Relaxed surfaces of TmNiIn (P-62m)

Miller indices refer to the conventional cell with roughly a = 7.5 Å, c = 3.7 Å. A slab's termination, or an adsorbate's site, needn't be the most stable one. Unless it was free, the lattice is the bulk crystal's, which may come from another functional.

A (11-21) slab (9 In, 9 Ni and 9 Tm atoms), relaxed in RPBE with the first 14 atoms held:
27
Lattice="8.3942 0 0 -1.6498 8.2305 0 0 0 21.9503" pbc="T T F"
In 4.961 6.055 6.33
Ni 6.593 8.045 6.514
In 2.465 0.373 6.862
In -0.119 2.49 6.862
Tm 3.007 3.67 7.052
Tm 5.617 0.707 7.567
Tm -0.411 5.646 7.567
Ni 5.814 3.74 7.706
Ni 2.525 6.436 7.706
Ni 1.698 2.072 9.06
In 6.733 8.217 9.097
Tm 4.765 5.815 9.545
In 4.268 2.576 9.707
In 1.687 4.691 9.707
Tm 7.371 2.914 10.103
Tm 1.408 7.8 10.103
Ni 5.895 0.371 10.404
Ni -0.795 5.853 10.404
Ni 3.385 4.131 11.73
In 1.709 2.086 12.01
Tm 6.489 7.919 12.114
In 5.874 4.695 12.5
In 3.449 6.683 12.5
Tm 4.842 1.633 12.624
Tm 0.649 5.068 12.624
Ni 7.519 2.565 12.697
Ni 1.037 7.876 12.697

A (11-21) slab (9 In, 9 Ni and 9 Tm atoms), relaxed in RPBE with the first 15 atoms held:
27
Lattice="8.3942 0 0 -1.6498 8.2305 0 0 0 21.9503" pbc="T T F"
Ni 7.521 2.57 6.724
Ni 1.041 7.88 6.724
Tm 4.847 1.632 6.826
Tm 0.647 5.073 6.826
In 5.87 4.701 6.931
In 3.456 6.68 6.931
Tm 6.489 7.919 7.337
In 1.71 2.087 7.43
Ni 3.385 4.131 7.719
Ni 5.895 0.365 9.06
Ni -0.801 5.852 9.06
Tm 7.354 2.92 9.302
Tm 1.417 7.785 9.302
In 4.268 2.576 9.744
In 1.687 4.691 9.744
Tm 4.749 5.795 9.867
In 0.031 0.038 10.329
Ni 1.724 2.104 10.42
Ni 5.82 3.756 11.736
Ni 2.539 6.444 11.736
Tm 5.637 0.714 11.871
Tm -0.408 5.667 11.871
Tm 3.02 3.686 12.403
In 2.484 0.386 12.591
In -0.11 2.512 12.591
Ni 6.608 8.064 12.916
In 4.976 6.073 13.09

A (11-21) slab with H added as an adsorbate (1 H, 9 In, 9 Ni and 9 Tm atoms), relaxed in RPBE with the first 14 atoms held:
28
Lattice="8.3942 0 0 -1.6498 8.2305 0 0 0 21.9503" pbc="T T F"
In 4.961 6.055 6.33
Ni 6.593 8.045 6.514
In 2.465 0.373 6.862
In -0.119 2.49 6.862
Tm 3.007 3.67 7.052
Tm 5.617 0.707 7.567
Tm -0.411 5.646 7.567
Ni 5.814 3.74 7.706
Ni 2.525 6.436 7.706
Ni 1.698 2.072 9.06
In 6.733 8.217 9.097
Tm 4.765 5.815 9.545
In 4.268 2.576 9.707
In 1.687 4.691 9.707
Tm 7.38 2.886 10.096
Tm 1.423 7.815 10.106
Ni 5.901 0.358 10.374
Ni -0.812 5.825 10.355
Ni 3.339 4.107 11.73
In 1.704 2.04 12.018
Tm 6.523 7.834 12.166
In 5.825 4.612 12.447
In 3.408 6.664 12.464
Tm 4.802 1.552 12.601
Tm 0.572 5.062 12.627
Ni 7.51 2.5 12.675
Ni 0.927 7.805 12.771
H -0.237 6.962 13.582

A (11-21) slab with H added as an adsorbate (1 H, 9 In, 9 Ni and 9 Tm atoms), relaxed in RPBE with the first 15 atoms held:
28
Lattice="8.3942 0 0 -1.6498 8.2305 0 0 0 21.9503" pbc="T T F"
Ni 7.521 2.57 6.724
Ni 1.041 7.88 6.724
Tm 4.847 1.632 6.826
Tm 0.647 5.073 6.826
In 5.87 4.701 6.931
In 3.456 6.68 6.931
Tm 6.489 7.919 7.337
In 1.71 2.087 7.43
Ni 3.385 4.131 7.719
Ni 5.895 0.365 9.06
Ni -0.801 5.852 9.06
Tm 7.354 2.92 9.302
Tm 1.417 7.785 9.302
In 4.268 2.576 9.744
In 1.687 4.691 9.744
Tm 4.744 5.792 9.864
In 0.005 0.03 10.326
Ni 1.734 2.087 10.426
Ni 2.515 6.451 11.736
Tm 5.615 0.764 11.915
Ni 5.769 3.653 11.882
Tm -0.471 5.609 11.855
Tm 3.006 3.645 12.415
In 2.443 0.309 12.561
In -0.082 2.47 12.586
Ni 6.591 8.017 12.908
H 4.934 2.668 12.951
In 4.919 6.08 13.099

A (11-21) slab with H added as an adsorbate (1 H, 9 In, 9 Ni and 9 Tm atoms), relaxed in RPBE with the first 14 atoms held:
28
Lattice="8.3942 0 0 -1.6498 8.2305 0 0 0 21.9503" pbc="T T F"
In 4.961 6.055 6.33
Ni 6.593 8.045 6.514
In 2.465 0.373 6.862
In -0.119 2.49 6.862
Tm 3.007 3.67 7.052
Tm 5.617 0.707 7.567
Tm -0.411 5.646 7.567
Ni 5.814 3.74 7.706
Ni 2.525 6.436 7.706
Ni 1.698 2.072 9.06
In 6.733 8.217 9.097
Tm 4.765 5.815 9.545
In 4.268 2.576 9.707
In 1.687 4.691 9.707
Tm 7.352 2.919 10.08
Tm 1.42 7.779 10.082
Ni 5.891 0.378 10.429
Ni -0.787 5.848 10.429
Ni 3.328 4.062 11.803
In 1.61 1.958 11.866
Tm 6.44 7.856 12.124
In 5.87 4.666 12.461
In 3.427 6.672 12.462
Tm 4.753 1.634 12.628
Tm 0.675 4.974 12.63
Ni 7.462 2.498 12.656
Ni 0.989 7.807 12.659
H 2.786 3.52 13.167

A (11-21) slab with N added as an adsorbate (9 In, 1 N, 9 Ni and 9 Tm atoms), relaxed in RPBE with the first 14 atoms held:
28
Lattice="8.3942 0 0 -1.6498 8.2305 0 0 0 21.9503" pbc="T T F"
In 4.961 6.055 6.33
Ni 6.593 8.045 6.514
In 2.465 0.373 6.862
In -0.119 2.49 6.862
Tm 3.007 3.67 7.052
Tm 5.617 0.707 7.567
Tm -0.411 5.646 7.567
Ni 5.814 3.74 7.706
Ni 2.525 6.436 7.706
Ni 1.698 2.072 9.06
In 6.733 8.217 9.097
Tm 4.765 5.815 9.545
In 4.268 2.576 9.707
In 1.687 4.691 9.707
Tm 7.409 2.941 10.108
Tm 1.408 7.82 10.163
Ni 5.915 0.394 10.373
Ni -0.778 5.855 10.367
Ni 3.438 4.245 11.691
N 0.022 6.93 11.888
In 1.813 2.182 12.072
Tm 6.555 8.027 12.153
In 5.918 4.742 12.517
Tm 4.96 1.707 12.635
In 3.575 6.765 12.574
Ni 7.6 2.677 12.716
Tm 0.768 5.123 12.745
Ni 1.26 8.075 12.825

A (11-21) slab with N added as an adsorbate (9 In, 1 N, 9 Ni and 9 Tm atoms), relaxed in RPBE with the first 14 atoms held:
28
Lattice="8.3942 0 0 -1.6498 8.2305 0 0 0 21.9503" pbc="T T F"
In 4.961 6.055 6.33
Ni 6.593 8.045 6.514
In 2.465 0.373 6.862
In -0.119 2.49 6.862
Tm 3.007 3.67 7.052
Tm 5.617 0.707 7.567
Tm -0.411 5.646 7.567
Ni 5.814 3.74 7.706
Ni 2.525 6.436 7.706
Ni 1.698 2.072 9.06
In 6.733 8.217 9.097
Tm 4.765 5.815 9.545
In 4.268 2.576 9.707
In 1.687 4.691 9.707
Tm 7.39 2.896 10.074
Tm 1.442 7.823 10.082
Ni -0.83 5.782 10.259
Ni 5.885 0.386 10.355
Ni 3.364 4.146 11.727
In 1.73 2.066 11.956
Tm 6.512 7.83 12.253
In 5.854 4.616 12.395
In 3.427 6.693 12.408
Tm 4.856 1.623 12.644
Ni 7.502 2.509 12.669
Tm 0.575 5.045 12.742
Ni 1.1 7.947 12.765
N -0.283 6.896 13.289
